Relaxed structures from a DFT study of BuSH adsorbed on α-cristobalite SiO2(101) with 2.4 OSiMe3 and 2.4 OH per nm²

They can include metastable forms and reference structures, such as a clean host or a free molecule. Learned potentials proposed many of the starting structures, and made any amorphous part.

A slab (C16H58O64SSi36), relaxed in r2SCAN+rVV10 with the first 40 atoms held:
175
Lattice="12.8567 0 0 -2.0524 12.6918 0 0 0 33" pbc="T T F"
H 7.08 2.814 5
H 3.353 5.987 5
H -0.375 9.16 5
H 8.755 12.333 5
H 1.73 0.184 5.474
H 10.859 3.357 5.474
H 7.132 6.53 5.474
H 3.405 9.703 5.474
O 5.86 1.102 6.332
O 2.133 4.275 6.332
O 11.262 7.448 6.332
O 7.535 10.621 6.332
Si 6.589 2.542 6.355
Si 2.862 5.715 6.355
Si -0.866 8.888 6.355
Si 8.264 12.061 6.355
Si 2.254 0.294 6.843
O 9.267 0.518 6.773
Si 11.383 3.467 6.843
O 5.539 3.691 6.773
Si 7.656 6.64 6.843
O 1.812 6.864 6.773
Si 3.929 9.813 6.843
O 10.941 10.037 6.773
O 0 2.816 6.898
O 9.129 5.989 6.898
O 5.402 9.162 6.898
O 1.675 12.335 6.898
Si 5.232 0.017 7.345
O 2.383 1.84 7.29
Si 1.505 3.19 7.345
O 11.512 5.013 7.29
Si 10.634 6.363 7.345
O 7.785 8.186 7.29
Si 6.907 9.536 7.345
O 4.058 11.358 7.29
O 7.806 2.577 7.414
O 4.078 5.75 7.414
O 0.351 8.923 7.414
O 9.48 12.096 7.414
Si 9.104 1.725 7.832
Si 5.376 4.892 7.848
Si 1.646 8.066 7.839
O 10.412 2.671 7.865
O 6.682 5.845 7.865
O 2.956 9.012 7.867
Si 10.78 11.235 7.855
O -0.774 12.19 7.866
O 5.271 0.631 8.837
O 1.572 3.808 8.837
O 10.684 6.992 8.834
O 6.905 10.148 8.854
O 8.874 1.14 9.309
O 5.18 4.308 9.34
O 1.405 7.465 9.315
O 10.601 10.638 9.349
O 0.507 1.872 10.24
O 9.568 5.075 10.205
O 2.134 11.405 10.249
Si 4.828 0.197 10.329
Si 1.132 3.359 10.322
Si 10.234 6.545 10.317
O 5.826 8.245 10.279
Si 6.479 9.723 10.357
O 11.096 0.613 10.634
Si 9.597 1.186 10.746
O 3.595 6.894 10.667
O 7.346 3.777 10.773
Si 5.837 4.345 10.816
Si 2.103 7.503 10.767
Si -1.623 10.684 10.839
O 3.733 1.249 10.871
O 0.002 4.382 10.859
O 9.137 7.581 10.888
O -0.113 10.117 10.851
O 5.39 10.731 11.005
O 6.112 0.259 11.304
Si 12.554 0.911 11.266
O 9.671 2.693 11.34
O 2.376 3.43 11.344
Si 8.853 4.083 11.268
O 11.497 6.56 11.321
Si 5.052 7.232 11.277
O 2.212 9.012 11.337
O 7.763 9.758 11.335
Si 1.408 10.425 11.321
O 5.899 5.861 11.399
O -1.585 12.194 11.418
O 8.734 0.253 11.72
O 4.958 3.425 11.799
Si -0.102 5.675 11.821
O 1.231 6.59 11.77
O 10.341 9.758 11.823
Si 3.616 2.521 11.86
Si 8.994 8.862 11.869
Si 5.31 12.103 11.869
O 12.471 1.57 12.743
H 12.129 2.465 12.832
O 8.912 4.721 12.761
O 4.949 7.854 12.777
O 1.53 11.087 12.783
H 8.373 5.5 12.931
H 4.423 8.654 12.875
H 7.464 2.295 13.333
O -0.303 5.158 13.333
H 0.747 11.369 13.294
O 3.379 2.023 13.362
O 8.736 8.345 13.364
O 5.155 11.842 13.452
H -0.236 8.146 13.662
H 10.9 7.79 13.848
H 5.916 1.834 14.03
H 6.536 6.273 14.016
H 9.902 1.269 14.246
C 6.987 1.888 14.228
H 6.104 9.688 14.209
H -1.341 10.302 14.222
H 8.005 12.216 14.194
H 3.545 4.965 14.289
C -0.987 7.72 14.335
Si 7.695 0.217 14.65
H 0.798 3.336 14.552
C 9.563 0.344 14.719
H 5.027 4.146 14.778
Si -0.507 5.977 14.767
Si 7.97 8.147 14.82
S -0.974 11.477 14.767
Si 3.131 2.591 14.898
C 7.175 6.463 14.882
H 7.157 2.606 15.036
C 3.964 4.255 15.008
H 7.899 5.652 14.983
H 0.866 1.652 15.053
H 1.866 6.549 15.069
C 6.731 9.493 15.075
C 1.303 2.639 15.221
H 10.135 4.97 15.163
H -1.014 8.331 15.238
H 1.113 9.281 15.259
H 7.245 10.419 15.335
H 1.885 10.84 15.337
H 9.929 0.347 15.75
H 3.751 0.363 15.739
C 11.076 5.011 15.715
C 1.093 6.11 15.705
H 11.427 3.983 15.842
H 6.523 6.416 15.759
H 6.082 9.228 15.912
C 1.259 10.149 15.908
H 3.878 4.7 16.002
C 3.905 1.387 16.091
H 1.467 5.164 16.086
H 9.752 9.247 16.132
H 4.977 1.541 16.203
C 9.2 8.306 16.212
H 3.912 9.608 16.19
C -0.082 10.798 16.212
H 3.908 12.035 16.198
H 1.094 2.933 16.253
H 9.913 7.485 16.262
C 4.965 12.295 16.273
H 3.107 8.053 16.361
H 0.947 6.783 16.555
H 5.506 11.422 16.636
H 10.886 5.422 16.709
H -0.751 10.11 16.735
C 3.297 9.005 16.86
H 0.053 11.664 16.866
H 7.111 0.389 17.027
H 3.447 1.476 17.08
H 8.648 8.329 17.156
C 1.994 9.728 17.176
H 3.877 8.803 17.762
H 1.347 9.086 17.786
H 2.201 10.618 17.782

A slab (C16H58O64SSi36), relaxed in r2SCAN+rVV10 with the first 40 atoms held:
175
Lattice="12.8567 0 0 -2.0524 12.6918 0 0 0 33" pbc="T T F"
H 7.08 2.814 5
H 3.353 5.987 5
H -0.375 9.16 5
H 8.755 12.333 5
H 1.73 0.184 5.474
H 10.859 3.357 5.474
H 7.132 6.53 5.474
H 3.405 9.703 5.474
O 5.86 1.102 6.332
O 2.133 4.275 6.332
O 11.262 7.448 6.332
O 7.535 10.621 6.332
Si 6.589 2.542 6.355
Si 2.862 5.715 6.355
Si -0.866 8.888 6.355
Si 8.264 12.061 6.355
Si 2.254 0.294 6.843
O 9.267 0.518 6.773
Si 11.383 3.467 6.843
O 5.539 3.691 6.773
Si 7.656 6.64 6.843
O 1.812 6.864 6.773
Si 3.929 9.813 6.843
O 10.941 10.037 6.773
O 0 2.816 6.898
O 9.129 5.989 6.898
O 5.402 9.162 6.898
O 1.675 12.335 6.898
Si 5.232 0.017 7.345
O 2.383 1.84 7.29
Si 1.505 3.19 7.345
O 11.512 5.013 7.29
Si 10.634 6.363 7.345
O 7.785 8.186 7.29
Si 6.907 9.536 7.345
O 4.058 11.358 7.29
O 7.806 2.577 7.414
O 4.078 5.75 7.414
O 0.351 8.923 7.414
O 9.48 12.096 7.414
Si 9.103 1.724 7.833
Si 5.377 4.892 7.848
Si 1.648 8.067 7.84
O 10.412 2.669 7.866
O 6.682 5.845 7.865
O 2.956 9.015 7.866
Si 10.779 11.236 7.851
O -0.775 12.192 7.866
O 5.259 0.616 8.843
O 1.539 3.812 8.841
O 10.688 6.996 8.83
O 6.932 10.152 8.849
O 8.866 1.137 9.31
O 5.186 4.303 9.339
O 1.424 7.469 9.319
O 10.594 10.637 9.34
O 9.566 5.079 10.197
O 5.789 8.271 10.246
Si 4.817 0.227 10.348
O 0.489 1.903 10.281
Si 1.113 3.394 10.341
Si 10.22 6.556 10.309
Si 6.469 9.734 10.342
O 2.1 11.446 10.338
O 11.084 0.606 10.63
Si 9.587 1.188 10.748
O 3.596 6.903 10.715
O 7.352 3.773 10.779
Si 5.85 4.361 10.812
Si 2.109 7.527 10.778
Si -1.641 10.673 10.834
O 3.737 1.308 10.861
O -0.009 4.409 10.913
O 9.104 7.584 10.854
O -0.132 10.104 10.851
O 5.383 10.775 10.937
O 6.109 0.3 11.312
Si 12.539 0.904 11.264
O 9.682 2.697 11.33
O 2.373 3.476 11.342
Si 8.861 4.086 11.265
O 11.473 6.589 11.325
Si 5.07 7.25 11.276
O 2.214 9.039 11.338
O 5.929 5.884 11.365
O 7.718 9.741 11.365
Si 1.371 10.428 11.369
O -1.594 12.191 11.403
O 8.725 0.273 11.742
O 4.958 3.473 11.814
Si -0.12 5.727 11.847
O 1.217 6.63 11.772
O 10.305 9.753 11.794
Si 5.301 12.114 11.846
Si 3.615 2.571 11.857
Si 8.969 8.847 11.862
O 12.437 1.525 12.766
O 8.935 4.714 12.76
O 5.036 7.859 12.782
H 12.089 2.416 12.871
H 8.469 5.54 12.922
H 4.6 8.707 12.915
O 1.42 11.036 12.862
O 8.74 8.288 13.347
O 3.366 2.064 13.356
O -0.312 5.29 13.385
H 0.602 11.216 13.36
O 5.124 11.764 13.406
H 7.502 2.215 13.503
H -0.036 8.357 13.646
H 11.096 8.075 13.897
H 5.873 1.761 13.999
H 6.619 6.159 14.14
H 6.42 9.885 14.119
H -1.769 12.637 14.136
H 9.823 0.914 14.271
C 6.917 1.771 14.313
H 3.737 4.986 14.323
C -0.777 7.955 14.345
H 0.861 3.479 14.53
S -1.433 11.393 14.524
Si 7.544 0.06 14.704
H 5.157 4.059 14.8
Si -0.328 6.205 14.781
H 2.088 6.702 14.841
Si 8.005 8.101 14.821
H 7.857 11.922 14.775
C 9.391 0.175 14.949
Si 3.169 2.632 14.898
C 4.104 4.237 15.03
H 8.071 5.59 14.999
C 7.315 6.376 14.955
C 6.641 9.343 15.037
H 0.871 1.811 15.094
H 7.013 2.435 15.177
C 1.344 2.787 15.222
H -0.74 8.581 15.241
H 5.718 8.859 15.363
H 10.334 5.289 15.455
C 1.362 6.303 15.554
H 3.674 0.357 15.686
H 6.924 10.077 15.793
C 11.33 5.325 15.901
H 1.737 5.352 15.926
H 6.734 6.314 15.88
H 9.615 0.494 15.972
H 11.663 4.292 16.04
H 4.046 4.67 16.031
H 9.732 9.379 16.016
H 3.612 11.767 15.966
C 3.857 1.363 16.073
H 4.931 1.47 16.214
H 1.148 3.124 16.244
H 10.043 7.649 16.202
C 9.261 8.404 16.163
C 4.65 12.013 16.192
C -1.24 11.759 16.298
H 12.131 0.559 16.369
H 1.319 6.999 16.397
H -0.387 12.423 16.441
H 5.146 11.098 16.517
H -0.987 10.8 16.759
H 9.53 11.647 16.798
H 11.254 5.787 16.887
C 10.363 12.347 16.919
H 6.707 0.02 17.032
H 3.382 1.441 17.055
H 8.751 8.415 17.132
C 10.545 12.688 18.393
H 0.583 0.689 18.502
H 11.071 1.533 18.472
H 10.82 11.783 18.947
H 8.442 12.619 18.915
C 11.342 0.612 18.995
H 11.477 0.854 20.05

A slab (C16H58O64SSi36), relaxed in r2SCAN+rVV10 with the first 40 atoms held:
175
Lattice="12.8567 0 0 -2.0524 12.6918 0 0 0 33" pbc="T T F"
H 7.08 2.814 5
H 3.353 5.987 5
H -0.375 9.16 5
H 8.755 12.333 5
H 1.73 0.184 5.474
H 10.859 3.357 5.474
H 7.132 6.53 5.474
H 3.405 9.703 5.474
O 5.86 1.102 6.332
O 2.133 4.275 6.332
O 11.262 7.448 6.332
O 7.535 10.621 6.332
Si 6.589 2.542 6.355
Si 2.862 5.715 6.355
Si -0.866 8.888 6.355
Si 8.264 12.061 6.355
Si 2.254 0.294 6.843
O 9.267 0.518 6.773
Si 11.383 3.467 6.843
O 5.539 3.691 6.773
Si 7.656 6.64 6.843
O 1.812 6.864 6.773
Si 3.929 9.813 6.843
O 10.941 10.037 6.773
O 0 2.816 6.898
O 9.129 5.989 6.898
O 5.402 9.162 6.898
O 1.675 12.335 6.898
Si 5.232 0.017 7.345
O 2.383 1.84 7.29
Si 1.505 3.19 7.345
O 11.512 5.013 7.29
Si 10.634 6.363 7.345
O 7.785 8.186 7.29
Si 6.907 9.536 7.345
O 4.058 11.358 7.29
O 7.806 2.577 7.414
O 4.078 5.75 7.414
O 0.351 8.923 7.414
O 9.48 12.096 7.414
Si 9.104 1.724 7.832
Si 5.377 4.892 7.848
Si 1.647 8.067 7.84
O 10.412 2.671 7.866
O 6.681 5.845 7.865
O 2.957 9.014 7.866
Si 10.778 11.235 7.855
O -0.774 12.19 7.866
O 5.268 0.653 8.827
O 1.554 3.798 8.846
O 10.681 6.992 8.833
O 6.909 10.142 8.855
O 8.88 1.126 9.307
O 5.186 4.299 9.336
O 1.417 7.478 9.322
O 10.59 10.641 9.347
O 9.586 5.068 10.213
O 2.125 11.396 10.191
Si 4.829 0.183 10.305
O 0.484 1.875 10.262
Si 1.126 3.357 10.339
Si 10.242 6.545 10.321
O 5.86 8.223 10.288
Si 6.498 9.708 10.36
O 11.091 0.577 10.653
Si 9.595 1.166 10.748
O 3.612 6.916 10.67
O 7.361 3.77 10.77
Si 5.847 4.323 10.811
Si 2.117 7.511 10.773
O -0.106 10.102 10.795
Si -1.618 10.668 10.831
O 3.713 1.19 10.894
O 0.017 4.379 10.914
O 9.142 7.573 10.897
O 5.396 10.71 11
O 6.105 0.233 11.283
Si 12.553 0.884 11.271
O 9.684 2.675 11.33
O 2.389 3.401 11.343
Si 8.87 4.07 11.27
O 11.517 6.571 11.308
Si 5.073 7.222 11.289
O 7.779 9.758 11.338
Si 1.406 10.422 11.273
O 5.886 5.831 11.41
O 2.209 9.02 11.36
O -1.557 12.182 11.409
O 8.719 0.243 11.722
O 4.975 3.37 11.773
Si -0.092 5.697 11.847
O 1.254 6.591 11.771
O 10.354 9.746 11.816
Si 3.623 2.488 11.857
Si 9.005 8.855 11.882
Si 5.302 12.081 11.861
O 12.474 1.507 12.769
O 8.939 4.684 12.77
O 4.986 7.833 12.791
O 1.493 11.081 12.752
H 12.115 2.392 12.891
H 4.529 8.672 12.908
H 1.181 11.984 12.874
H 8.418 5.47 12.964
O 3.391 1.973 13.364
H 7.472 2.26 13.353
O -0.295 5.246 13.375
O 8.736 8.339 13.372
O 5.105 11.818 13.435
H -0.208 8.286 13.631
H 10.944 7.886 13.851
H 5.883 1.841 13.986
H 3.567 5.012 14.029
H 6.593 6.197 13.973
H 6.28 9.802 14.114
H 9.846 1.102 14.19
C 6.946 1.864 14.225
C -0.934 7.851 14.325
H -0.67 10.693 14.308
H 7.878 12.05 14.421
H 0.839 3.426 14.462
H 5.067 4.22 14.514
H 10.258 12.593 14.457
Si 7.601 0.177 14.666
C 9.46 0.272 14.786
C 4.016 4.355 14.779
Si -0.403 6.133 14.787
Si 7.963 8.108 14.824
H -0.088 12.305 14.751
Si 3.171 2.698 14.857
C 7.21 6.402 14.85
H 1.987 6.747 14.936
H 7.103 2.576 15.041
H 7.952 5.609 14.969
H 0.9 1.796 15.146
C 6.666 9.414 15.055
C -0.62 11.423 15.116
C 1.35 2.79 15.187
H -0.971 8.493 15.206
H 1.311 9.412 15.276
H 10.277 5.126 15.367
H 2.043 10.981 15.422
C 1.254 6.301 15.615
H 5.819 9.021 15.624
H 7.088 10.252 15.613
S 10.547 11.917 15.582
H 3.977 4.878 15.737
H 6.543 6.335 15.715
H 9.786 0.422 15.819
C 11.257 5.182 15.846
H 3.674 0.578 16.039
H 11.619 4.158 15.97
H 1.661 5.362 15.983
C 1.451 10.243 15.973
C 3.943 1.629 16.169
H 5.029 1.699 16.19
H 1.16 3.187 16.187
H 9.917 7.464 16.239
C 9.173 8.258 16.225
H 9.682 9.223 16.189
H 3.73 12.087 16.155
C 4.807 12.225 16.244
C 0.092 10.839 16.326
H 1.148 6.978 16.468
H 5.245 11.27 16.533
H 11.135 5.614 16.841
H -0.536 10.065 16.784
H 3.16 9.304 16.933
H 7.037 0.242 17.057
H 3.569 1.938 17.149
H 0.21 11.618 17.088
H 8.615 8.21 17.166
C 2.213 9.773 17.204
H 1.629 9.044 17.772
H 2.435 10.608 17.873

A slab (C16H58O64SSi36), relaxed in r2SCAN+rVV10 with the first 40 atoms held:
175
Lattice="12.8567 0 0 -2.0524 12.6918 0 0 0 33" pbc="T T F"
H 7.08 2.814 5
H 3.353 5.987 5
H -0.375 9.16 5
H 8.755 12.333 5
H 1.73 0.184 5.474
H 10.859 3.357 5.474
H 7.132 6.53 5.474
H 3.405 9.703 5.474
O 5.86 1.102 6.332
O 2.133 4.275 6.332
O 11.262 7.448 6.332
O 7.535 10.621 6.332
Si 6.589 2.542 6.355
Si 2.862 5.715 6.355
Si -0.866 8.888 6.355
Si 8.264 12.061 6.355
Si 2.254 0.294 6.843
O 9.267 0.518 6.773
Si 11.383 3.467 6.843
O 5.539 3.691 6.773
Si 7.656 6.64 6.843
O 1.812 6.864 6.773
Si 3.929 9.813 6.843
O 10.941 10.037 6.773
O 0 2.816 6.898
O 9.129 5.989 6.898
O 5.402 9.162 6.898
O 1.675 12.335 6.898
Si 5.232 0.017 7.345
O 2.383 1.84 7.29
Si 1.505 3.19 7.345
O 11.512 5.013 7.29
Si 10.634 6.363 7.345
O 7.785 8.186 7.29
Si 6.907 9.536 7.345
O 4.058 11.358 7.29
O 7.806 2.577 7.414
O 4.078 5.75 7.414
O 0.351 8.923 7.414
O 9.48 12.096 7.414
Si 9.103 1.724 7.834
Si 5.376 4.892 7.844
Si 1.649 8.065 7.846
Si 10.777 11.236 7.85
O 10.413 2.669 7.866
O 6.682 5.844 7.866
O 2.956 9.015 7.865
O -0.773 12.188 7.866
O 5.268 0.65 8.831
O 1.553 3.801 8.845
O 10.722 6.992 8.828
O 6.903 10.126 8.865
O 8.868 1.148 9.316
O 5.17 4.295 9.327
O 1.444 7.475 9.333
O 10.562 10.646 9.337
O 9.566 5.073 10.17
O 2.142 11.399 10.211
Si 4.837 0.189 10.314
O 0.484 1.877 10.259
Si 1.119 3.36 10.336
Si 10.237 6.54 10.295
O 5.823 8.246 10.324
Si 6.485 9.721 10.382
O 11.079 0.605 10.634
O 7.35 3.76 10.74
O -0.119 10.123 10.739
Si 9.588 1.201 10.754
Si 5.84 4.326 10.796
O 3.59 6.909 10.783
Si 2.099 7.521 10.809
O 9.127 7.586 10.809
Si -1.631 10.676 10.812
O 3.709 1.191 10.9
O 0.009 4.386 10.905
O 5.426 10.769 11.013
Si 8.847 4.097 11.246
O 6.109 0.262 11.296
Si 12.538 0.893 11.266
O 9.678 2.713 11.341
O 2.379 3.405 11.344
O 11.471 6.553 11.333
Si 5.074 7.232 11.338
Si 1.376 10.437 11.27
O 5.891 5.831 11.391
O 2.158 9.03 11.389
O 7.774 9.745 11.357
O -1.578 12.186 11.4
O 8.727 0.296 11.754
O 4.968 3.378 11.762
O 1.207 6.606 11.792
Si 9.015 8.832 11.835
O 10.357 9.736 11.795
Si 3.618 2.496 11.852
Si -0.122 5.689 11.854
Si 5.313 12.125 11.889
O 8.878 4.769 12.726
O 1.386 11.113 12.745
O 12.441 1.519 12.758
H 8.486 5.643 12.831
O 5.082 7.962 12.773
H 1.031 12.002 12.842
H 12.025 2.38 12.863
H 7.53 2.326 13.315
O 8.815 8.211 13.303
O 3.391 2.007 13.373
O -0.33 5.214 13.378
O 5.111 11.913 13.471
H 4.621 7.68 13.577
H -0.04 8.171 13.678
H 5.887 1.985 13.846
H 3.087 5.106 13.763
H 11.064 8.055 13.826
H 6.103 9.625 14.03
H 9.939 0.438 14.178
C 6.929 1.983 14.161
H 4.716 4.556 14.189
H 6.567 6.424 14.291
C -0.855 7.85 14.336
H 7.505 10.639 14.33
H 2.038 8.932 14.436
H 0.648 3.276 14.528
C 3.675 4.581 14.522
Si 7.505 0.297 14.706
C 6.94 9.783 14.704
H 3.132 10.279 14.672
Si 3.081 2.832 14.793
Si -0.605 6.063 14.787
Si 8.072 8.332 14.787
H 9.981 5.116 14.944
H 0.975 1.605 14.968
H 7.055 2.724 14.956
H 0.1 10.558 15.03
C 9.33 0.456 15.084
C 7.231 6.702 15.113
C 1.269 2.64 15.159
H -0.812 8.477 15.229
C 2.619 9.466 15.19
H 7.951 5.894 15.26
H 1.738 6.484 15.344
H 3.636 5.165 15.442
H 1.213 11.849 15.387
H 9.492 1.428 15.56
C 10.84 5.183 15.612
H 6.551 10.043 15.69
H 11.156 4.16 15.837
S 3.969 8.388 15.778
C 0.696 10.993 15.836
H 7.651 12.381 15.763
C 0.897 6.045 15.883
H 9.895 9.582 15.907
H 6.622 6.766 16.018
H 3.46 12.325 16.006
H 5.09 2.113 16.102
C 9.324 8.676 16.125
C 4.009 2.091 16.224
H 1.049 2.862 16.206
H 1.192 5.058 16.234
C 4.533 12.361 16.195
H 10.027 7.861 16.288
C 1.735 9.982 16.313
H 3.704 1.062 16.422
H 3.196 7.493 16.417
H 4.86 11.354 16.464
H 10.53 5.646 16.551
H -0.939 12.195 16.619
H 0.695 6.67 16.758
H 1.224 9.133 16.785
C -0.209 11.461 16.967
H 6.747 0.317 17.061
H 3.761 2.675 17.116
H 8.785 8.844 17.062
H 2.362 10.433 17.089
H -0.762 10.621 17.396
H 0.369 11.919 17.774

A slab (C12H48O64Si36), relaxed in r2SCAN+rVV10 with the first 40 atoms held:
160
Lattice="12.8567 0 0 -2.0524 12.6918 0 0 0 29" pbc="T T F"
H 7.08 2.814 5
H 3.353 5.987 5
H -0.375 9.16 5
H 8.755 12.333 5
H 1.73 0.184 5.474
H 10.859 3.357 5.474
H 7.132 6.53 5.474
H 3.405 9.703 5.474
O 5.86 1.102 6.332
O 2.133 4.275 6.332
O 11.262 7.448 6.332
O 7.535 10.621 6.332
Si 6.589 2.542 6.355
Si 2.862 5.715 6.355
Si -0.866 8.888 6.355
Si 8.264 12.061 6.355
Si 2.254 0.294 6.843
O 9.267 0.518 6.773
Si 11.383 3.467 6.843
O 5.539 3.691 6.773
Si 7.656 6.64 6.843
O 1.812 6.864 6.773
Si 3.929 9.813 6.843
O 10.941 10.037 6.773
O 0 2.816 6.898
O 9.129 5.989 6.898
O 5.402 9.162 6.898
O 1.675 12.335 6.898
Si 5.232 0.017 7.345
O 2.383 1.84 7.29
Si 1.505 3.19 7.345
O 11.512 5.013 7.29
Si 10.634 6.363 7.345
O 7.785 8.186 7.29
Si 6.907 9.536 7.345
O 4.058 11.358 7.29
O 7.806 2.577 7.414
O 4.078 5.75 7.414
O 0.351 8.923 7.414
O 9.48 12.096 7.414
Si 9.104 1.722 7.835
Si 5.376 4.891 7.847
Si 1.649 8.069 7.839
O 10.411 2.671 7.866
O 6.681 5.844 7.866
O 2.957 9.015 7.865
Si 10.778 11.235 7.854
O -0.774 12.19 7.865
O 5.282 0.632 8.837
O 10.676 6.999 8.829
O 6.938 10.149 8.847
O 1.521 3.8 8.851
O 8.879 1.123 9.31
O 5.179 4.294 9.334
O 1.429 7.486 9.324
O 10.586 10.64 9.345
O 9.604 5.066 10.215
O 2.118 11.404 10.236
Si 4.838 0.184 10.321
O 0.485 1.883 10.298
Si 10.246 6.548 10.316
O 5.875 8.223 10.26
Si 6.508 9.707 10.341
Si 1.12 3.368 10.357
O 11.091 0.575 10.652
O 7.37 3.764 10.733
O 3.631 6.935 10.673
Si 9.595 1.161 10.752
Si 5.859 4.322 10.8
Si 2.134 7.524 10.773
O -0.113 10.097 10.789
Si -1.622 10.667 10.829
O 3.731 1.216 10.879
O 9.136 7.564 10.896
O 5.398 10.721 10.937
O 0.018 4.374 10.984
O 6.107 0.228 11.315
Si 12.546 0.881 11.292
O 9.682 2.671 11.332
O 2.411 3.427 11.325
Si 8.87 4.065 11.258
O 11.529 6.593 11.289
Si 5.102 7.225 11.274
O 7.77 9.753 11.344
Si 1.387 10.422 11.303
O 5.91 5.832 11.389
O 2.205 9.027 11.375
O -1.558 12.18 11.408
O 8.722 0.242 11.737
Si 3.636 2.508 11.847
O 4.995 3.382 11.784
O 1.276 6.59 11.758
O 10.344 9.744 11.809
Si 5.315 12.059 11.848
Si -0.088 5.731 11.863
Si 8.999 8.849 11.876
O 12.444 1.488 12.792
O 8.911 4.677 12.759
O 5.047 7.831 12.779
O 1.428 11.062 12.794
H 12.064 2.365 12.904
H 8.462 5.511 12.922
H 4.666 8.706 12.907
H 1.081 11.951 12.921
O 3.388 1.984 13.346
O -0.307 5.397 13.421
O 8.73 8.327 13.365
H 0.021 8.483 13.443
O 5.142 11.679 13.399
H 7.65 2.12 13.648
H 11.187 8.195 13.849
H 5.967 1.707 13.977
H 3.891 4.929 14.218
C -0.652 8.129 14.228
H 9.889 0.356 14.289
H 6.398 9.858 14.336
C 6.979 1.664 14.382
H 0.929 3.606 14.409
H 6.866 6.038 14.406
H 2.266 6.791 14.521
H 5.251 3.939 14.742
Si -0.166 6.41 14.746
Si 5.453 12.607 14.756
Si 3.174 2.634 14.867
Si 8.099 8.122 14.883
H 0.826 1.963 15.042
C 4.207 4.183 14.951
C 1.359 2.912 15.133
H 8.468 5.624 15.057
C 7.642 6.332 15.121
H -0.557 8.827 15.063
C 6.555 9.128 15.13
C 7.279 12.627 15.129
H 5.675 8.485 15.166
H 7.016 2.288 15.28
C 1.597 6.493 15.332
H 7.689 11.639 15.343
H 1.957 5.551 15.742
H 10.559 5.623 15.73
H 3.413 11.734 15.823
H 3.3 0.406 15.93
H 4.162 4.651 15.937
H 9.683 9.702 15.928
H 9.523 0.57 15.999
H 4.829 1.268 16.123
C 3.748 1.386 16.117
H 1.176 3.308 16.135
C 11.601 5.66 16.052
H 7.199 6.225 16.116
H 1.677 7.252 16.117
H 10.258 8.048 16.137
C 9.368 8.674 16.127
H 6.62 9.669 16.075
C 4.456 11.84 16.126
H 11.92 4.634 16.252
H 4.829 10.846 16.371
H 11.648 6.214 16.992
H 4.484 12.444 17.036
H 3.44 1.699 17.118
H 8.928 8.649 17.128
